Relaxed structures: amorphous Hf73Ti19Sc8 oxide

A learned potential made each cell by melting and quenching, and DFT then relaxed it at 0 K.

A cell of the glass, with its volume free (Hf25O67Sc2Ti7), relaxed in r2SCAN+rVV10:
101
Lattice="10.5521 0 0 0 10.5521 0 0 0 10.5521" pbc="T T T"
O 10.123 2.303 0.03
O 3.455 2.398 0.102
Ti 1.555 1.476 0.2
O 1.161 4.897 0.164
O 3.133 7.339 0.237
Hf 4.659 0.619 0.362
O 7.392 9.765 0.448
O 0.442 10.496 0.486
O 5.7 6.243 0.712
Hf 1.954 9.03 0.732
O 5.051 9.187 0.955
O 8.176 3.76 1.265
Hf 2.876 4.145 1.323
Hf 10.25 3.998 1.475
Ti 4.497 7.547 1.527
O 8.41 1.204 1.624
Ti 6.853 2.411 1.648
O 1.367 2.683 1.589
O 2.801 0.402 1.654
O 7.694 7.576 1.766
Hf 7.23 5.444 1.904
O 0.684 7.812 1.863
O 5.816 0.847 2.148
O 5.752 3.867 2.186
O 9.272 5.66 2.352
O 3.758 5.778 2.44
Hf 6.724 9.495 2.415
O 3.023 8.472 2.457
O 1.313 4.985 2.593
Hf 9.562 7.587 2.923
O 8.872 9.505 2.857
O 3.253 3.091 3.131
O 5.462 8.074 3.228
Hf 9.463 0.883 3.3
Hf 2.143 6.866 3.289
O 10.123 2.987 3.436
O 0.77 0.264 3.61
Hf 2.734 0.919 3.739
O 7.74 2.272 3.856
O 6.707 5.474 3.907
Hf 4.768 4.522 4.006
O 4.538 0.277 4.341
Hf 1.425 3.743 4.256
O 0.446 7.037 4.288
O 6.851 9.982 4.412
O 2.777 5.154 4.802
O 8.504 7.394 4.838
O 3.182 7.663 4.921
Hf 6.275 1.428 5.043
O 5.024 2.931 5.018
Hf 4.737 8.959 5.021
O 1.782 2.05 5.122
O 9.073 0.445 5.2
Hf 8.902 3.299 5.366
O 0.135 4.593 5.478
O 2.477 10.276 5.646
O 5.036 5.779 5.729
Ti 8.338 9.246 5.669
Ti 6.835 6.283 5.769
Sc 0.548 0.373 5.856
Hf 10.11 6.451 5.993
O 6.424 8.118 6.038
O 10.224 8.846 5.996
O 8.412 5.156 6.063
O 7.313 2.698 6.406
Hf 3.132 6.309 6.474
O 10.102 2.278 6.629
O 6.283 0.548 6.818
O 4.319 9.079 7.073
O 1.284 7.009 7.201
O 8.257 9.388 7.427
O 3.764 1.709 7.486
O 2.468 4.723 7.683
O 6.748 5.864 7.69
O 9.218 7.008 7.746
Hf 3.024 10.483 7.675
O 0.93 10.364 7.813
Sc 6.18 9.365 7.897
Hf 10.398 8.649 8.089
Hf 6.626 2.071 8.296
O 3.909 6.718 8.301
O 10.283 4.775 8.445
Ti 8.484 5.394 8.498
Hf 10.022 2.791 8.559
O 5.349 3.753 8.57
Hf 3.352 3.229 8.652
O 8.077 3.607 8.72
O 8.492 1.171 8.805
O 1.493 2.279 9.019
O 5.441 0.282 9.098
Hf 5.398 5.816 9.24
Hf 1.996 6.166 9.324
O 6.349 7.857 9.275
O 1.128 8.007 9.568
O 9.257 8.868 9.795
O 2.873 10.383 9.822
O 3.616 4.902 10.08
O 8.084 6.027 10.191
Ti 7.75 7.974 10.389
Hf 9.034 0.316 10.489
O 6.263 2.111 10.536

A cell of the glass, with its volume free (Hf25O68Sc4Ti6), relaxed in r2SCAN+rVV10:
103
Lattice="10.8382 0 0 0 10.8382 0 0 0 10.8382" pbc="T T T"
O 7.99 7.742 0.033
O 3.866 10.626 0.117
O 1.044 0.39 0.244
Ti 9.988 0.745 0.52
O 4.323 6.247 0.53
O 2.208 8.101 0.495
O 1.543 5.443 0.792
O 3.484 3.764 0.885
O 9.29 4.358 1.014
O 6.377 0.388 1.053
O 10.434 7.763 1.161
O 6.404 3.117 1.274
Hf 8.76 6.353 1.295
O 6.741 6.026 1.432
O 4.956 8.525 1.571
O 8.966 1.838 1.682
Hf 5.196 4.657 1.725
O 0.692 2.508 1.953
Hf 3.351 7.483 2.017
Sc 4.676 10.575 2.096
Ti 7.064 1.717 2.194
Hf 1.637 0.638 2.291
O 10.46 10.564 2.334
Hf 1.967 4.05 2.35
O 3.372 1.419 2.631
O 2.457 9.619 2.632
Ti 10.128 8.664 2.687
O 3.371 5.525 2.8
O 8.504 7.851 2.829
Hf 9.575 3.521 2.938
O 8.611 5.311 3.249
O 7.96 0.021 3.383
O 5.726 1.158 3.355
O 0.366 4.842 3.395
O 0.653 7.61 3.498
O 5.184 3.934 3.608
O 7.879 2.774 3.88
O 5.129 9.7 3.91
O 3.247 7.679 4.104
Hf 9.638 0.499 4.261
Sc 4.299 2.265 4.345
O 2.452 3.341 4.281
O 5.598 6.569 4.269
Hf 7.59 6.705 4.314
O 1.243 0.376 4.399
O 10.449 2.369 4.451
Hf 1.656 9.091 4.565
O 10.264 9.433 4.639
Sc 3.893 5.363 4.778
Hf 6.573 10.739 4.906
Hf 0.391 6.096 5.042
Hf 4.919 8.262 5.252
O 7.208 8.505 5.276
O 9.314 6.88 5.408
Hf 1.348 2.164 5.611
O 5.858 1.613 5.74
Hf 6.927 3.268 5.764
O 8.479 0.072 5.925
O 2.18 5.772 5.872
O 4.604 3.958 6.018
O 3.027 9.086 6.036
O 3.262 1.253 6.068
O 7.254 5.39 6.145
O 0.832 7.88 6.245
Sc 9.1 8.788 6.307
O 10.462 4.897 6.483
O 5.467 9.843 6.521
O 8.446 2.618 6.692
O 4.402 6.796 6.717
O 0.091 1.419 7.114
Ti 8.961 5.643 7.118
O 2.038 3.086 7.26
Hf 3.737 10.484 7.333
Hf 2.444 7.257 7.359
Hf 4.138 2.801 7.722
Hf 5.633 5.428 7.731
Hf 8.924 1.043 7.821
O 6.101 3.478 7.83
O 8.965 7.336 7.876
O 9.314 9.846 8.051
O 4.756 0.987 8.435
O 2.086 0.235 8.529
O 8.587 4.626 8.568
O 3.237 8.802 8.561
O 3.972 4.734 8.67
Hf 1.187 2.016 8.788
O 7.455 0.984 9.089
O 1.951 6.28 9.096
O 6.232 6.368 9.238
O 3.021 2.647 9.529
Hf 9.371 8.481 9.547
O 0.523 8.538 9.552
O 10.019 1.949 9.654
O 0.917 3.911 9.663
O 6.03 9.162 9.674
Hf 5.876 0.197 9.955
Hf 9.818 4.12 9.975
Ti 2.767 4.456 10.093
Hf 2.272 9.766 10.105
O 10.025 6.197 10.201
Ti 0.967 6.868 10.565
O 9.187 10.224 10.731
Hf 5.957 7.51 10.837

A cell of the glass, with its volume free (Hf25O67Sc2Ti7), relaxed in r2SCAN+rVV10:
101
Lattice="10.5854 0 0 0 10.5854 0 0 0 10.5854" pbc="T T T"
O 9.817 6.739 0.05
O 7.067 7.906 0.079
O 4.36 9.327 0.248
Ti 3.337 7.797 0.328
O 6.767 10.441 0.336
O 0.53 4.048 0.535
O 8.596 4.233 0.522
Hf 0.314 8.422 0.609
O 1.621 10.386 0.641
Hf 3.814 0.701 0.653
O 2.39 2.141 0.789
O 9.2 9.392 1.145
Hf 2.528 4.098 1.257
O 3.843 6.433 1.516
Hf 9.975 5.334 1.643
O 4.456 3.943 1.699
O 1.966 7.997 1.714
O 7.651 6.09 1.831
Hf 0.837 1.298 1.98
Hf 5.599 5.485 2.212
Hf 7.893 8.127 2.167
O 9.556 1.21 2.535
O 1.392 5.397 2.523
O 9.896 7.271 2.546
O 4.291 0.731 2.587
O 5.977 8.354 2.566
O 1.755 2.857 3.103
O 6.576 3.909 3.16
O 9.614 4.251 3.29
O 1.764 0.233 3.423
Hf 2.796 6.924 3.37
O 8.645 9.289 3.735
Hf 5.347 9.756 3.792
O 6.875 0.691 3.855
O 4.692 6.004 3.981
O 3.599 8.727 4.072
Ti 3.045 1.555 4.205
Hf 8.866 0.715 4.349
Hf 0.797 4.277 4.434
Hf 7.998 4.771 4.382
O 7.666 6.772 4.374
O 1.283 7.841 4.395
Hf 5.921 2.355 4.596
O 3.964 3.147 4.556
Hf 9.848 7.822 4.568
O 2.399 5.469 4.797
O 4.523 0.678 5.049
O 10.431 2.149 4.966
O 7.97 2.699 5.126
Hf 2.027 9.585 5.174
O 10.181 5.773 5.263
O 6.202 8.969 5.493
O 0.008 9.667 5.466
O 6.031 4.073 5.685
Hf 4.124 4.89 5.715
O 2.163 1.108 5.762
O 8.495 0.165 6.335
O 8.834 7.967 6.35
O 1.326 3.697 6.364
O 7.998 5.205 6.397
Hf 6.905 7.185 6.502
Ti 0.484 2.027 6.617
O 6.13 1.731 6.772
O 2.795 8.865 6.922
Hf 6.647 10.275 7
O 5.3 6.021 7.053
Hf 7.55 3.364 7.186
Sc 9.646 6.058 7.353
O 9.485 2.663 7.507
O 3.754 3.607 7.473
O 2.78 5.859 7.468
Hf 9.787 9.453 7.466
O 0.442 7.689 7.564
O 0.564 0.404 7.671
O 6.157 8.475 7.942
Ti 2.231 7.569 7.978
Ti 1.893 4.205 8.192
O 8.035 6.907 8.308
Hf 4.649 1.904 8.357
O 5.459 0.109 8.6
O 5.974 3.543 8.618
O 0.322 4.991 8.569
O 8.056 9.937 8.605
O 1.195 2.565 8.741
O 8.344 4.526 8.748
Hf 4.64 5.27 8.839
O 3.031 0.795 9.135
Ti 1.216 0.686 9.448
O 4.16 7.157 9.377
O 10.411 9.662 9.523
Hf 9.832 3.33 9.592
O 8.044 2.065 9.728
O 2.979 4.548 9.828
O 1.811 7.916 9.802
Ti 6.052 9.179 9.765
Hf 7.895 6.101 10.111
Hf 8.657 0.194 10.329
O 5.02 2.037 10.368
O 10.376 1.475 10.549
O 5.992 5.261 10.475
Sc 6.676 3.221 10.559

A cell of the glass, with its volume free (Hf25O65Sc2Ti6), relaxed in r2SCAN+rVV10:
98
Lattice="10.6239 0 0 0 10.6239 0 0 0 10.6239" pbc="T T T"
O 4.108 0.314 0.053
O 9.63 10.619 0.169
O 7.03 1.169 0.319
O 0.732 3.625 0.299
O 4.771 4.677 0.399
O 7.364 6.72 0.54
O 8.859 4.723 0.628
O 2.2 5.954 0.813
Ti 9.282 6.938 0.773
Hf 6.782 4.803 0.931
Hf 2.779 3.965 0.985
O 0.135 8.196 0.984
O 2.716 8.551 0.987
O 4.892 7.354 1.221
O 6.025 9.569 1.154
O 1.217 0.892 1.387
O 8.424 8.67 1.448
Hf 5.351 1.068 1.497
O 9.585 2.244 1.648
O 3.69 2.273 1.76
Ti 3.315 6.969 1.981
Hf 10.533 9.883 1.996
Sc 10.176 4.115 2.14
O 6.406 3.074 2.155
Hf 6.661 7.765 2.23
O 9.616 6.241 2.489
O 3.613 5.059 2.664
O 6.34 5.739 2.727
O 1.486 3.568 2.816
Hf 8.145 1.896 2.909
O 6.513 0.646 3.089
Hf 2.206 1.529 3.145
O 9.108 10.605 3.325
O 1.54 10.196 3.353
O 8.69 3.688 3.624
O 3.106 7.718 3.601
O 10.59 8.535 3.644
O 3.903 0.524 3.832
Hf 5.318 4.299 3.828
O 5.67 8.777 3.789
O 7.99 7.997 3.95
O 3.617 2.954 4.246
Ti 9.635 7.1 4.184
Ti 2.374 4.709 4.272
O 0.945 5.829 4.437
Hf 7.299 9.933 4.383
Hf 3.829 9.244 4.572
O 1.172 1.41 4.938
O 8.166 1.432 5.023
O 4.065 5.473 4.999
O 5.963 2.781 5.107
Hf 0.465 9.965 5.107
O 6.636 5.144 5.304
Ti 4.506 1.704 5.371
O 9.172 5.783 5.496
Hf 8.209 3.801 5.574
O 5.479 0.003 5.757
O 1.925 3.961 5.862
O 2.215 9.497 5.898
O 10.107 8.244 6.034
O 10.068 3.364 6.136
Hf 5.363 6.325 6.27
O 4.464 8.191 6.319
O 7.869 9.731 6.311
Hf 0.422 5.291 6.462
O 10.266 0.566 6.744
Ti 8.498 0.876 6.747
O 3.285 1.782 6.796
Hf 1.129 2.269 6.845
O 6.859 7.536 7.08
O 7.782 2.593 7.233
O 1.68 6.643 7.189
Hf 8.844 7.579 7.449
Hf 5.959 9.42 7.447
Hf 2.593 8.33 7.587
O 4.692 5.42 7.779
O 9.409 5.713 7.938
O 0.835 3.99 8.119
O 4.089 9.893 8.289
O 7.491 0.251 8.418
O 5.3 2.149 8.67
O 1.365 1.34 8.763
O 1.199 8.91 8.818
Sc 3.441 1.189 8.879
Hf 4.775 4.052 9.13
Hf 7.285 2.176 9.168
O 8.81 8.366 9.234
O 3.41 7.531 9.302
O 9.295 2.552 9.441
Hf 10.06 4.464 9.439
O 6.183 8.839 9.355
O 6.813 4.097 9.601
O 3.116 3.152 9.75
O 10.542 6.291 10.159
Hf 1.509 7.577 10.264
Hf 0.196 1.58 10.434
Hf 4.437 8.953 10.418
Hf 7.776 9.719 10.391

A cell of the glass, with its volume free (Hf24O66Sc4Ti6), relaxed in r2SCAN+rVV10:
100
Lattice="10.8335 0 0 0 10.8335 0 0 0 10.8335" pbc="T T T"
Hf 6.687 3.448 0.139
O 9.21 10.302 0.223
Hf 9.412 1.41 0.293
Ti 2.356 8.922 0.471
Ti 1.008 5.535 0.593
O 0.828 7.555 0.617
O 3.946 7.867 0.585
O 9.167 7.653 0.937
O 5.186 2.264 0.957
O 6.556 7.581 1.008
Hf 3.155 3.033 1.115
O 7.768 2.132 1.275
Sc 8.233 5.854 1.33
Sc 4.816 6.209 1.334
O 6.349 10.157 1.265
O 1.31 3.888 1.547
O 6.683 4.691 1.879
O 10.31 5.48 1.872
O 1.943 9.708 1.936
O 10.242 1.859 2.133
Hf 7.838 8.929 2.15
O 4.05 4.444 2.228
Hf 6.346 1.097 2.312
O 2.684 1.615 2.308
Hf 10.603 7.493 2.599
O 9.889 9.342 2.682
Hf 10.719 3.667 3.064
O 1.655 6.984 3.084
O 7.856 0.044 3.238
O 8.484 7.031 3.153
O 5.206 6.439 3.356
Hf 2.89 10.8 3.374
Sc 9.921 0.383 3.565
O 4.851 0.702 3.585
O 3.897 9.028 3.575
Hf 5.492 4.423 3.698
O 8.985 4.467 3.732
O 6.679 8.69 3.827
O 6.594 2.63 3.854
O 1.024 0.109 4.262
Ti 4.981 7.941 4.354
O 0.918 4.682 4.541
O 9.882 2.258 4.653
O 10.493 7.225 4.783
Hf 8.556 6.127 4.977
Hf 1.713 6.663 5.023
Hf 8.15 3.103 5.113
O 4.373 3.5 5.055
O 6.905 5.012 5.141
O 9.288 10.062 5.21
Hf 4.878 1.664 5.447
Hf 7.336 9.828 5.395
O 3.248 0.424 5.468
O 3.663 7.042 5.509
O 6.732 0.829 5.768
O 1.478 2.428 5.879
Ti 1.486 0.716 5.953
O 5.671 8.541 6.141
O 8.372 7.772 6.247
O 1.536 8.465 6.196
O 9.355 4.685 6.335
Hf 10.303 8.719 6.268
Hf 0.514 4.044 6.506
O 1.174 5.896 6.91
O 7.86 2.688 7.034
O 0.243 10.529 6.952
Hf 4.086 7.919 7.321
O 4.988 1.564 7.511
O 7.603 9.878 7.476
O 4.036 5.852 7.853
O 3.606 9.802 7.851
Sc 6.995 1.017 7.997
Ti 7.426 8.044 8.003
O 2.025 0.821 8.145
O 10.462 3.092 8.126
O 2.023 3.812 8.074
O 7.58 5.959 8.081
Hf 1.556 9.516 8.199
O 10.512 8.385 8.279
Hf 8.608 3.912 8.452
Hf 5.765 5.425 8.69
O 2.474 7.726 8.74
Hf 2.151 5.704 8.76
O 5.633 7.785 8.786
O 6.406 3.572 8.892
Hf 4.011 0.678 9.029
Ti 1.323 2.333 8.988
O 5.88 10.779 9.438
O 8.272 2.045 9.529
O 8.129 8.332 9.541
O 0.348 5.44 9.79
O 3.036 2.266 10.009
O 1.021 9.735 10.112
Hf 10.054 8.662 10.282
O 0.325 1.969 10.391
O 8.372 4.588 10.508
O 5.458 5.191 10.575
Hf 5.501 9.056 10.646
O 3.685 10.14 10.576
O 2.738 5.35 10.739

A cell of the glass, with its volume free (Hf25O67Sc2Ti7), relaxed in r2SCAN+rVV10:
101
Lattice="10.813 0 0 0 10.813 0 0 0 10.813" pbc="T T T"
O 3.505 0.723 0.094
O 7.378 6.498 0.15
Hf 2.266 2.352 0.2
Ti 1.012 5.002 0.16
O 4.589 6.839 0.266
O 5.204 9.643 0.375
O 9.75 10.725 0.37
O 6.002 1.666 0.577
O 10.456 8.302 0.553
O 2.821 4.308 0.714
Hf 7.808 4.621 0.703
O 0.481 3.143 0.924
Hf 6.228 7.911 1.152
O 8.852 3.001 1.335
O 5.977 4.241 1.318
O 0.454 5.52 1.829
Hf 3.678 10.416 1.755
Hf 4.148 5.39 1.894
Sc 1.24 7.421 1.87
O 2.328 1.412 2.005
Hf 9.422 9.467 1.971
O 7.625 10.582 2.033
Ti 5.637 2.588 2.131
O 2.027 9.387 2.275
O 8.677 5.348 2.421
O 8.039 8.061 2.499
O 2.806 6.563 2.579
O 5.653 6.647 2.629
Hf 10.237 3.921 2.658
O 4.113 3.491 2.781
O 5.257 9.201 2.754
O 4.653 0.885 2.995
O 10.411 10.806 3.175
O 10.589 8.115 3.308
O 6.781 2.072 3.433
Hf 6.444 0.028 3.62
Hf 2.767 2.198 3.795
O 1.123 3.297 3.922
Hf 8.961 6.812 3.895
O 9.448 2.695 4.167
Hf 5.235 7.796 4.309
Hf 1.352 9.53 4.313
O 10.206 5.264 4.381
O 3.08 8.425 4.514
O 2.128 0.48 4.669
Ti 9.815 0.799 4.737
O 6.648 4.27 4.665
O 4.272 5.963 4.867
O 7.173 7.06 4.906
O 8.02 0.633 5.02
O 6.082 9.593 5.122
O 4.098 2.746 5.287
Hf 7.677 2.792 5.294
O 10.399 9.992 5.517
Hf 0.136 3.945 5.705
Hf 5.183 4.57 5.932
O 1.855 5.284 5.907
Hf 2.838 7.032 6.007
O 9.408 7.45 5.997
O 10.501 1.748 6.223
O 1.241 8.329 6.25
O 4.733 7.859 6.378
O 8.908 3.936 6.472
Ti 7.578 6.962 6.814
Ti 10.399 8.726 6.877
O 4.457 0.251 7.006
O 6.438 2.61 6.986
O 1.664 2.901 6.957
Hf 3.56 2.08 7.099
O 6.331 5.685 7.128
Hf 5.661 9.473 7.117
O 3.868 4.14 7.502
O 0.159 4.95 7.597
O 7.398 8.588 7.561
Ti 2.075 4.699 7.823
Ti 0.508 1.468 7.932
O 2.278 0.711 8.054
O 2.752 6.528 8.07
O 10.611 10.557 8.076
O 8.58 6.359 8.332
Hf 9.2 4.428 8.395
O 4.432 8.814 8.664
O 10.117 2.632 8.81
O 10.364 8.28 8.775
O 6.026 0.085 8.956
O 4.359 2.098 9.011
Hf 6.393 2.233 8.96
Hf 3.865 10.721 9.143
O 1.691 3.888 9.452
O 7.521 3.858 9.565
O 8.048 1.288 9.738
Hf 3.306 7.528 9.709
Hf 0.335 9.85 9.934
O 2.31 9.311 10.017
O 0.881 1.096 10.076
Hf 9.057 7.3 10.053
O 9.832 5.325 10.351
Sc 9.81 1.897 10.717
O 1.695 6.691 10.695
O 7.838 8.878 10.734
Hf 7.05 10.742 10.792
